Relaxed structures from a DFT study of these cases:
- Al on Ga's site with added H near the interface of amorphous HfO2 on amorphous InGaZnO4
- Al on Ga's site near the interface of amorphous HfO2 on amorphous InGaZnO4

They can include metastable forms and reference structures, such as a clean host or a free molecule. Learned potentials proposed many of the starting structures, and made any amorphous part.

A periodic cell (AlGa19HHf40In20O160Zn20, charge +1), relaxed in HSE06:
261
Lattice="11 0 0 0 11 0 0 0 26.3517" pbc="T T T"
O 7.881 1.08 0.069
O 6.06 8.434 0.103
In 1.726 9.339 0.226
O 4.383 5.745 0.434
O 5.191 0.109 0.475
Ga 0.89 4.354 0.705
O 3.438 8.303 0.666
In 9.562 2.157 0.878
O 10.416 5.632 0.885
Zn 5.249 2.037 0.997
O 0.207 7.996 1.117
O 7.675 9.791 1.517
Zn 7.002 7.535 1.581
O 7.217 5.457 1.651
In 4.845 9.586 1.808
In 1.906 1.055 1.901
In 9.716 9.553 1.861
O 0.758 10.314 1.853
O 0.796 2.865 1.984
O 1.865 5.388 1.973
Zn 7.29 0.613 2.064
O 3.666 2.166 2.197
Ga 9.024 5.531 2.217
In 3.642 6.635 2.182
O 8.797 7.463 2.33
O 6.592 2.433 2.433
Ga 0.66 6.781 2.449
O 9.265 0.899 2.647
O 9.246 3.687 2.621
Zn 6.177 4.263 2.782
O 5.368 7.765 2.769
O 3.22 10.463 2.832
Zn 2.953 3.797 2.871
O 1.991 7.838 3.122
O 5.874 10.848 3.388
O 4.526 4.897 3.454
Ga 1.634 9.636 3.546
O 10.486 5.939 3.631
Zn 4.269 0.959 3.7
Zn 8.145 2.507 3.842
In 0.121 3.862 3.769
O 10.307 9.306 3.928
O 1.229 0.632 4.091
O 7.689 5.996 4.541
In 9.14 7.605 4.526
In 10.198 0.392 4.567
O 2.009 4.019 4.576
In 5.822 7.184 4.716
Ga 6.858 10.38 4.838
O 3.712 6.835 4.937
O 7.3 8.649 5.01
O 8.19 0.667 5.229
O 10.228 2.653 5.172
O 6.889 3.267 5.179
O 3.769 1.724 5.4
O 2.031 9.447 5.412
In 3.662 4.827 5.508
Ga 7.308 4.865 5.934
In 2.028 0.635 6.061
Zn 5.457 2.186 6.077
Ga 2.97 8.029 6.06
O 5.984 0.107 6.311
O 5.668 5.648 6.311
O 9.949 7.422 6.48
O 10.951 10.755 6.481
O 4.702 8.512 6.698
Zn 0.364 8.798 6.724
Ga 10.668 3.033 6.91
Ga 7.741 1.002 7.058
O 1.822 7.414 7.341
O 0.091 4.757 7.377
Ga 4.858 10.183 7.434
O 3.359 4.551 7.547
O 8.346 5.131 7.498
Al 9.917 6.049 7.549
O 1.01 1.917 7.587
O 6.475 2.239 7.747
O 9.189 2.218 7.743
Zn 5.271 6.954 7.692
O 3.121 10.741 7.691
O 8.444 10.605 8.045
Zn 1.787 5.602 8.052
H 7.648 6.688 8.188
In 10.387 0.38 8.407
O 7.049 7.334 8.601
O 0.58 9.511 8.8
In 7.809 3.458 8.936
O 5.728 10.403 9.01
Zn 2.018 2.241 9.162
O 10.205 6.641 9.239
Ga 2.351 9.996 9.225
Ga 4.202 4.521 9.267
O 4.496 6.441 9.32
In 7.534 9.275 9.287
Zn 5.5 1.389 9.451
O 3.92 2.684 9.551
O 6.109 4.505 9.97
Ga 10.876 8.295 10.007
O 3.579 8.893 10.011
O 2.374 5.383 10.077
O 2.118 0.455 10.265
O 7.156 1.979 10.317
O 10.073 0.871 10.364
O 9.244 8.966 10.54
O 9.027 3.942 10.593
In 6.249 6.575 10.648
Ga 3.093 7.127 10.566
Ga 9.619 5.673 10.739
O 1.33 2.745 10.93
O 6.417 8.721 10.992
O 1.333 7.868 11.054
Ga 4.864 9.818 11.098
O 4.991 0.644 11.264
In 8.34 0.72 11.4
Zn 0.619 0.591 11.544
O 8.165 6.448 11.525
In 3.352 1.833 11.565
Ga 1.674 4.399 11.608
Zn 6.757 3.356 11.721
O 10.987 5.23 11.875
O 4.465 6.725 11.893
O 3.45 3.912 12.144
In 9.877 3.26 12.483
In 8.615 8.448 12.522
O 0.22 9.921 12.537
O 4.249 9.423 12.8
O 7.931 2.188 12.912
Ga 4.401 5.218 12.915
Ga 1.018 8.315 12.951
O 8.021 10.485 12.97
O 6.148 4.558 13.119
O 10.756 1.548 13.16
O 2.605 1.011 13.305
O 1.987 6.7 13.437
O 10.361 7.475 13.357
O 1.109 3.902 13.57
Zn 5.541 8.32 13.561
Zn 7.741 5.791 13.729
O 7.227 7.622 13.76
O 9.37 4.623 13.976
Zn 10.291 10.721 13.966
Hf 0.213 5.727 14.13
Zn 3.249 10.33 14.147
Hf 1.408 2.114 14.469
Hf 7.4 0.975 14.63
O 4.236 5.52 14.732
O 1.831 8.865 14.716
O 5.634 2.268 15.077
Hf 2.97 7.16 15.263
Hf 5.65 4.243 15.419
O 4.711 8.215 15.351
O 8.948 10.893 15.358
O 0.646 0.319 15.497
O 8.407 2.357 15.724
O 7.333 5.188 15.654
O 6.071 10.832 15.718
O 2.851 2.62 15.836
O 1.63 5.683 15.807
O 0.064 2.79 15.919
O 10.187 6.008 15.907
O 3.32 10.751 16.05
Hf 9.174 4.269 16.199
Hf 4.51 1.262 16.53
Hf 9.976 1.159 16.567
Hf 1.302 9.744 16.719
Hf 5.845 9.045 16.807
O 7.514 8.042 16.935
O 2.392 7.87 17.124
O 10.8 8.26 17.127
O 5.38 4.295 17.344
Hf 0.586 6.41 17.439
Hf 1.754 3.352 17.483
O 10.875 4.338 17.646
O 10.479 10.607 17.796
O 5.097 7.422 17.931
O 5.842 1.477 18.035
O 8.302 4.627 17.957
Hf 9.042 8.755 18.14
Hf 6.746 6.117 18.178
O 9.331 1.976 18.295
O 3.466 2.286 18.25
O 2.246 10.267 18.352
O 2.094 5.152 18.539
O 5.09 9.938 18.521
O 7.95 10.399 18.543
O 1.029 1.986 18.66
Hf 3.54 8.509 19.023
Hf 5.211 3.213 19.156
O 8.127 7.194 19.212
Hf 9.829 3.767 19.304
O 10.586 6.141 19.317
Hf 9.681 0.405 19.64
Hf 6.314 0.262 19.746
Hf 2.557 0.845 19.684
O 5.841 5.29 19.711
O 1.668 7.777 19.685
O 9.989 9.004 19.958
O 6.833 2.503 20.168
O 4.554 1.282 20.364
Hf 1.377 5.774 20.366
O 8.64 4.768 20.54
O 0.532 0.18 20.611
O 2.997 9.929 20.611
O 9.714 2.188 20.744
O 0.419 4.04 20.716
O 4.26 7.603 20.663
O 4.171 3.835 20.794
O 8.111 0.172 20.908
Hf 9.26 6.675 20.92
Hf 0.802 9.131 21.035
O 2.276 2.007 21.379
O 5.993 9.932 21.437
Hf 4.669 5.726 21.598
Hf 7.51 3.558 21.736
O 0.165 7.037 21.738
Hf 0.387 2.236 21.863
O 7.924 7.838 21.861
O 2.544 5.931 21.978
Hf 4.191 9.232 22.25
Hf 4.124 2.338 22.32
O 6.513 5.227 22.286
Hf 7.906 9.787 22.385
O 2.086 8.691 22.596
O 10.075 9.57 22.567
O 4.042 0.233 22.839
O 6.158 2.435 22.885
O 8.957 5.655 22.859
O 5.096 7.403 23.089
O 8.704 2.913 23.235
O 4.153 4.295 23.212
Hf 1.544 6.967 23.44
O 0.612 0.827 23.451
O 0.401 3.396 23.516
Hf 7.253 6.745 23.554
O 8.514 0.132 24.015
O 7.261 8.781 24.108
O 3.261 2.118 24.293
Hf 9.704 4.423 24.324
Hf 10.402 10.43 24.365
O 3.966 9.279 24.5
O 6.125 0.325 24.58
Hf 7.317 2.004 24.569
O 0.102 6.033 24.583
O 2.965 6.358 24.695
Hf 4.129 0.249 24.864
O 5.893 5.864 24.88
O 0.623 8.645 24.885
Hf 1.209 2.077 24.994
Hf 4.014 4.376 25.175
O 8.499 6.367 25.257
Hf 4.586 7.443 25.312
O 8.255 3.611 25.585
O 5.574 3.097 25.745
Hf 10.169 7.289 25.849
Hf 7.288 10.04 25.78
O 10.801 0.822 25.915
O 10.75 3.357 25.929
O 9.313 9.259 25.885
O 2.269 3.707 25.994
O 2.384 0.39 26.117
Zn 6.899 4.86 26.196

A periodic cell (Ga20HHf40In20O160Zn20, charge +1), relaxed in r2SCAN:
261
Lattice="11 0 0 0 11 0 0 0 26.3517" pbc="T T T"
O 7.874 1.064 0.059
O 6.06 8.431 0.117
In 1.728 9.345 0.22
O 4.4 5.738 0.443
O 5.189 0.11 0.469
Ga 0.903 4.375 0.706
O 3.439 8.296 0.675
In 9.531 2.205 0.861
O 10.419 5.658 0.914
Zn 5.248 2.05 0.96
O 0.204 8.019 1.121
O 7.661 9.801 1.54
Zn 7.006 7.574 1.615
O 7.212 5.494 1.681
In 4.833 9.596 1.819
In 1.905 1.073 1.892
In 9.717 9.598 1.875
O 0.753 10.335 1.856
Zn 7.277 0.629 2.045
O 0.799 2.885 1.988
O 1.864 5.4 1.987
O 3.681 2.185 2.176
Ga 9.018 5.568 2.246
In 3.651 6.639 2.2
O 6.622 2.466 2.334
O 8.808 7.508 2.357
Ga 0.655 6.798 2.452
O 9.253 3.721 2.619
O 9.252 0.944 2.674
Zn 6.174 4.26 2.797
O 5.371 7.787 2.796
Zn 2.949 3.803 2.866
O 3.213 10.479 2.865
O 1.982 7.857 3.134
O 4.52 4.906 3.445
O 5.882 10.895 3.388
Ga 1.601 9.643 3.566
Zn 4.286 0.997 3.672
O 10.483 5.976 3.664
Zn 8.156 2.503 3.779
In 0.12 3.891 3.772
O 10.356 9.371 3.979
O 1.239 0.659 4.098
In 9.149 7.648 4.543
In 10.223 0.463 4.623
O 2.011 4.003 4.582
O 7.685 6.024 4.567
In 5.812 7.202 4.755
Ga 6.862 10.398 4.832
O 3.69 6.839 4.94
O 6.834 3.258 5.033
O 7.306 8.673 5.003
O 10.19 2.7 5.189
O 8.214 0.658 5.265
O 3.799 1.786 5.368
In 3.676 4.82 5.511
O 2.017 9.44 5.452
Ga 7.277 4.81 5.884
In 2.122 0.641 6.028
Zn 5.503 2.169 6.034
Ga 3.005 8.025 6.11
O 5.979 0.102 6.316
O 5.629 5.568 6.319
O 9.924 7.605 6.515
O 0.096 10.986 6.625
O 4.766 8.474 6.702
Zn 0.419 8.872 6.769
Ga 10.594 3.151 6.914
Ga 7.76 0.964 7.082
H 2.067 3.18 7.239
O 1.403 2.417 7.368
O 0.059 4.852 7.403
O 8.364 4.873 7.385
O 1.863 7.482 7.428
O 3.176 4.417 7.525
Ga 4.89 10.146 7.457
Ga 9.726 6.16 7.598
O 6.527 2.245 7.696
Zn 5.538 6.947 7.715
O 3.145 10.732 7.696
O 9.313 2.146 7.819
O 8.432 10.547 8.049
Zn 1.725 5.675 8.097
In 10.307 0.289 8.556
O 7.183 7.231 8.675
O 0.556 9.486 8.825
In 7.805 3.459 8.935
O 5.746 10.402 9.035
Zn 1.986 2.145 9.23
Ga 4.146 4.489 9.247
O 4.462 6.383 9.206
Ga 2.356 9.938 9.209
In 7.523 9.153 9.267
Zn 5.496 1.371 9.44
O 10.228 6.667 9.352
O 3.912 2.631 9.525
O 6.071 4.441 9.99
O 3.626 8.869 9.972
O 2.362 5.354 10.084
Ga 10.871 8.307 10.099
O 2.08 0.416 10.232
O 7.167 1.932 10.276
O 10.074 0.924 10.473
In 6.299 6.549 10.546
Ga 3.127 7.103 10.521
O 8.991 3.948 10.609
O 9.247 9.045 10.594
Ga 9.608 5.67 10.799
O 1.335 2.707 10.964
O 1.384 7.884 11.069
O 6.446 8.731 11.076
Ga 4.885 9.799 11.101
O 5.022 0.63 11.289
In 8.268 0.624 11.398
Zn 0.65 0.579 11.62
In 3.391 1.825 11.593
Ga 1.683 4.378 11.641
O 8.156 6.426 11.612
Zn 6.749 3.329 11.698
O 4.51 6.706 11.834
O 10.987 5.181 11.902
O 3.483 3.901 12.118
In 9.837 3.197 12.47
In 8.573 8.424 12.559
O 0.233 9.904 12.562
O 4.203 9.377 12.78
O 7.896 2.147 12.896
Ga 4.443 5.214 12.883
Ga 1.044 8.294 12.969
O 8.014 10.464 13.041
O 6.169 4.519 13.125
O 10.747 1.526 13.217
O 2.579 0.959 13.286
O 10.375 7.444 13.342
O 2.001 6.662 13.439
Zn 5.519 8.264 13.51
O 1.166 3.881 13.58
Zn 7.743 5.767 13.714
O 7.204 7.601 13.844
O 9.375 4.582 13.982
Zn 10.269 10.682 13.984
Hf 0.216 5.692 14.131
Zn 3.26 10.291 14.156
Hf 1.418 2.094 14.479
Hf 7.404 0.952 14.642
O 4.247 5.505 14.707
O 1.832 8.834 14.727
O 5.639 2.245 15.065
Hf 2.976 7.12 15.267
O 4.696 8.206 15.326
Hf 5.655 4.223 15.403
O 8.955 10.864 15.398
O 0.655 0.296 15.513
O 8.418 2.343 15.724
O 7.335 5.178 15.663
O 6.071 10.816 15.723
O 2.872 2.604 15.831
O 1.638 5.635 15.825
O 0.08 2.783 15.922
O 10.188 6 15.904
O 3.326 10.726 16.046
Hf 9.177 4.254 16.201
Hf 4.512 1.248 16.525
Hf 9.991 1.148 16.579
Hf 1.297 9.723 16.721
Hf 5.834 9.025 16.781
O 7.512 8.036 16.927
O 2.389 7.843 17.13
O 10.792 8.25 17.126
O 5.367 4.276 17.332
Hf 0.587 6.401 17.443
Hf 1.76 3.35 17.475
O 10.876 4.33 17.648
O 10.479 10.598 17.825
O 5.082 7.399 17.912
O 5.846 1.466 18.027
O 8.299 4.617 17.964
Hf 9.035 8.751 18.139
Hf 6.745 6.105 18.154
O 9.328 1.984 18.3
O 3.463 2.272 18.252
O 2.246 10.259 18.347
O 2.106 5.139 18.548
O 5.094 9.921 18.514
O 1.021 1.976 18.65
O 7.954 10.401 18.554
Hf 3.541 8.494 19.011
Hf 5.207 3.209 19.146
O 8.114 7.182 19.2
Hf 9.826 3.788 19.312
O 10.588 6.121 19.318
Hf 9.665 0.425 19.642
Hf 6.307 0.252 19.74
Hf 2.553 0.839 19.676
O 5.843 5.283 19.701
O 1.665 7.77 19.684
O 9.977 8.922 19.976
O 6.838 2.498 20.149
O 4.553 1.274 20.363
Hf 1.389 5.765 20.372
O 0.509 0.17 20.61
O 8.642 4.788 20.557
O 2.993 9.924 20.609
O 0.429 4.031 20.72
O 4.266 7.594 20.654
O 9.685 2.208 20.764
O 4.157 3.832 20.784
O 8.105 0.175 20.918
Hf 9.264 6.709 20.914
Hf 0.798 9.122 21.035
O 2.268 1.995 21.374
O 5.981 9.928 21.436
Hf 4.68 5.719 21.585
Hf 7.521 3.538 21.72
O 0.172 7.029 21.749
Hf 0.381 2.237 21.865
O 7.897 7.842 21.851
O 2.555 5.931 21.985
Hf 4.183 9.227 22.247
Hf 4.119 2.336 22.312
O 6.523 5.21 22.283
Hf 7.895 9.791 22.391
O 2.084 8.691 22.601
O 10.068 9.562 22.569
O 4.029 0.226 22.832
O 6.153 2.415 22.862
O 8.975 5.689 22.876
O 5.095 7.396 23.088
O 4.161 4.295 23.209
O 8.691 2.929 23.258
Hf 1.543 6.965 23.447
O 0.614 0.827 23.451
O 0.399 3.406 23.512
Hf 7.254 6.74 23.549
O 8.512 0.134 24.008
O 7.257 8.771 24.118
O 3.254 2.12 24.283
Hf 9.702 4.434 24.332
Hf 10.396 10.437 24.363
O 3.958 9.275 24.511
O 6.12 0.313 24.564
Hf 7.293 2.014 24.575
O 0.106 6.034 24.607
O 2.968 6.353 24.705
Hf 4.124 0.251 24.857
O 5.898 5.85 24.88
O 0.615 8.647 24.879
Hf 1.208 2.087 24.995
Hf 4.031 4.372 25.174
O 8.488 6.357 25.285
Hf 4.591 7.438 25.316
O 8.267 3.605 25.633
O 5.588 3.068 25.693
Hf 7.279 10.038 25.783
O 10.789 0.844 25.918
O 10.767 3.39 25.925
Hf 10.163 7.3 25.858
O 9.304 9.271 25.897
O 2.288 3.705 26.006
O 2.383 0.401 26.116
Zn 6.942 4.913 26.214

A periodic cell (Ga20HHf40In20O160Zn20, charge +1), relaxed in r2SCAN:
261
Lattice="11 0 0 0 11 0 0 0 26.3517" pbc="T T T"
O 7.85 1.102 0.055
O 6.011 8.373 0.15
In 1.706 9.316 0.245
O 5.204 0.014 0.415
Ga 0.774 4.332 0.726
O 4.203 5.411 0.694
O 3.41 8.228 0.693
Zn 5.398 1.932 0.933
In 9.56 2.115 0.914
O 10.347 5.633 0.887
O 0.157 7.99 1.117
O 7.607 9.808 1.529
Zn 6.92 7.467 1.629
O 7.122 5.406 1.738
Zn 3.464 3.966 1.787
In 1.908 1.044 1.906
O 0.66 2.745 1.906
In 4.844 9.568 1.851
In 9.671 9.561 1.877
O 0.75 10.302 1.868
O 3.704 2.115 2.056
Zn 7.315 0.605 2.162
O 1.704 5.25 2.159
Ga 8.947 5.523 2.249
O 8.73 7.469 2.317
O 6.629 2.414 2.377
In 3.546 6.645 2.389
Ga 0.552 6.771 2.459
O 9.232 3.671 2.563
O 9.279 0.819 2.658
O 5.31 7.74 2.86
O 3.22 10.475 2.865
Zn 6.209 4.18 3.037
O 1.899 7.829 3.123
O 4.385 4.702 3.42
O 5.833 10.886 3.372
O 10.382 5.936 3.645
Ga 1.613 9.638 3.574
Zn 4.284 1.079 3.673
In 0.162 3.839 3.671
Zn 8.267 2.518 3.901
O 10.297 9.296 3.945
O 1.251 0.633 4.108
In 9.072 7.612 4.548
In 10.196 0.379 4.605
O 7.616 6 4.565
In 5.729 7.162 4.844
O 3.552 6.638 4.879
Ga 6.762 10.375 4.861
O 6.808 3.298 4.989
O 7.236 8.654 5.031
O 10.092 2.615 5.065
O 8.132 0.626 5.245
O 3.733 2.061 5.315
O 1.405 3.933 5.303
In 3.437 4.505 5.304
O 2.064 9.387 5.417
Ga 7.223 4.822 5.933
Zn 5.502 2.129 6.032
Ga 2.925 7.881 6.048
In 2.086 0.622 6.054
O 5.678 0.084 6.162
O 5.549 5.528 6.298
O 9.908 7.529 6.5
O 0.012 10.786 6.5
Ga 10.996 3.213 6.633
O 4.695 8.328 6.666
Zn 0.376 8.824 6.783
Ga 7.955 1.08 7.055
O 8.281 4.95 7.437
O 1.818 7.438 7.428
Ga 4.831 10.035 7.391
O 1.181 1.999 7.525
H 2.817 3.55 7.506
O 3.202 4.439 7.483
O 6.579 2.21 7.643
O 0.026 4.771 7.642
Ga 9.743 6.115 7.625
O 9.375 2.236 7.656
O 3.122 10.688 7.679
Zn 5.462 6.802 7.758
O 8.509 10.653 8.086
Zn 1.705 5.652 8.158
In 10.463 0.49 8.422
O 7.112 7.279 8.667
O 0.576 9.562 8.829
In 7.96 3.415 8.894
O 5.745 10.357 8.93
Zn 2.017 2.138 9.216
In 7.554 9.198 9.188
Ga 2.375 9.934 9.223
Zn 5.6 1.334 9.341
O 4.484 6.279 9.328
O 3.972 2.615 9.447
O 10.205 6.751 9.374
Ga 4.263 4.436 9.742
O 3.669 8.846 9.943
O 6.189 4.443 10.134
O 2.302 5.426 10.125
Ga 10.866 8.4 10.094
O 7.266 1.902 10.212
O 2.199 0.396 10.294
O 10.165 1.007 10.408
O 9.035 3.982 10.609
In 6.372 6.61 10.564
Ga 3.132 7.133 10.566
O 9.242 9.137 10.614
Ga 9.662 5.701 10.804
O 1.477 2.703 10.989
O 1.389 7.958 11.069
O 6.507 8.784 11.062
Ga 4.926 9.808 11.062
O 5.129 0.633 11.214
In 8.37 0.574 11.315
In 3.474 1.78 11.545
Zn 0.69 0.615 11.571
Ga 1.724 4.393 11.639
O 8.216 6.455 11.639
Zn 6.839 3.321 11.685
O 3.72 4.008 11.78
O 0.009 5.156 11.931
O 4.565 6.776 11.891
In 9.828 3.201 12.447
In 8.595 8.458 12.569
O 0.29 9.972 12.571
O 4.225 9.428 12.748
O 7.949 2.134 12.854
Ga 4.535 5.234 12.873
Ga 1.074 8.349 12.968
O 8.126 10.511 13.042
O 10.859 1.604 13.203
O 6.231 4.514 13.169
O 2.759 1.051 13.339
O 10.418 7.473 13.344
O 2.032 6.72 13.434
O 1.424 3.968 13.544
Zn 5.514 8.256 13.457
Zn 7.785 5.797 13.709
O 7.213 7.629 13.835
O 9.438 4.591 13.984
Zn 10.326 10.758 13.975
Hf 0.26 5.719 14.114
Zn 3.323 10.317 14.166
Hf 1.513 2.16 14.448
Hf 7.476 0.971 14.632
O 4.241 5.479 14.681
O 1.865 8.871 14.739
O 5.709 2.267 15.076
Hf 2.997 7.135 15.26
O 4.722 8.202 15.297
Hf 5.69 4.241 15.397
O 9.036 10.918 15.408
O 0.74 0.346 15.521
O 8.5 2.382 15.694
O 7.366 5.212 15.653
O 6.142 10.835 15.717
O 2.948 2.641 15.843
O 1.664 5.653 15.829
O 0.173 2.849 15.887
O 10.223 6.037 15.889
O 3.419 10.719 16.064
Hf 9.2 4.3 16.191
Hf 4.556 1.276 16.52
Hf 10.079 1.21 16.58
Hf 1.306 9.739 16.714
Hf 5.829 9.054 16.762
O 7.507 8.067 16.931
O 2.398 7.861 17.129
O 10.803 8.275 17.134
O 5.405 4.311 17.337
Hf 0.601 6.426 17.444
Hf 1.787 3.382 17.458
O 10.884 4.351 17.646
O 10.485 10.624 17.822
O 5.073 7.42 17.902
O 5.863 1.486 18.041
O 8.307 4.659 17.956
Hf 9.036 8.775 18.138
Hf 6.737 6.134 18.157
O 9.336 2.017 18.28
O 3.478 2.303 18.264
O 2.264 10.271 18.339
O 5.108 9.932 18.524
O 1.033 1.963 18.576
O 2.107 5.167 18.558
O 7.961 10.424 18.566
Hf 3.536 8.514 19.001
Hf 5.218 3.238 19.145
O 8.097 7.217 19.211
Hf 9.813 3.824 19.302
O 10.578 6.14 19.319
Hf 9.646 0.455 19.628
Hf 6.302 0.262 19.746
Hf 2.544 0.861 19.659
O 5.838 5.317 19.715
O 1.656 7.789 19.69
O 9.967 8.912 19.983
O 6.841 2.537 20.161
O 4.551 1.292 20.37
Hf 1.369 5.782 20.378
O 8.622 4.823 20.545
O 0.49 0.183 20.595
O 2.975 9.946 20.613
O 9.686 2.228 20.733
O 0.42 4.043 20.717
O 4.256 7.623 20.659
O 4.141 3.853 20.767
O 8.095 0.18 20.929
Hf 9.239 6.74 20.92
Hf 0.779 9.137 21.039
O 2.246 2.01 21.362
O 5.959 9.945 21.449
Hf 4.655 5.739 21.573
Hf 7.516 3.583 21.73
O 0.149 7.031 21.766
Hf 0.357 2.248 21.869
O 7.869 7.839 21.902
O 2.535 5.954 21.998
Hf 4.156 9.25 22.235
Hf 4.104 2.353 22.29
O 6.472 5.228 22.322
Hf 7.865 9.8 22.409
O 2.062 8.695 22.609
O 10.042 9.556 22.573
O 3.984 0.258 22.836
O 6.142 2.452 22.859
O 8.908 5.665 22.874
O 5.042 7.399 23.108
O 8.735 2.883 23.195
O 4.122 4.311 23.18
O 0.588 0.825 23.452
O 0.414 3.412 23.517
Hf 1.514 6.968 23.462
Hf 7.192 6.742 23.592
O 8.492 0.132 24.012
O 7.167 8.792 24.134
O 3.241 2.184 24.306
Hf 9.668 4.427 24.303
Hf 10.375 10.416 24.372
O 6.098 0.345 24.543
Hf 7.322 2.001 24.532
O 3.947 9.301 24.497
O 0.055 6.038 24.591
O 2.931 6.343 24.777
Hf 4.104 0.289 24.855
O 0.593 8.636 24.888
Hf 1.163 2.067 25.002
O 5.763 5.856 24.993
Hf 3.979 4.329 25.131
O 8.415 6.41 25.278
Hf 4.526 7.507 25.29
O 8.164 3.673 25.498
O 5.544 3.064 25.704
Hf 7.215 10.05 25.808
O 10.777 0.801 25.918
O 10.683 3.349 25.895
Hf 10.105 7.296 25.853
O 9.263 9.272 25.893
O 2.365 0.376 26.093
O 2.234 3.684 26.092
Zn 6.804 4.805 26.284
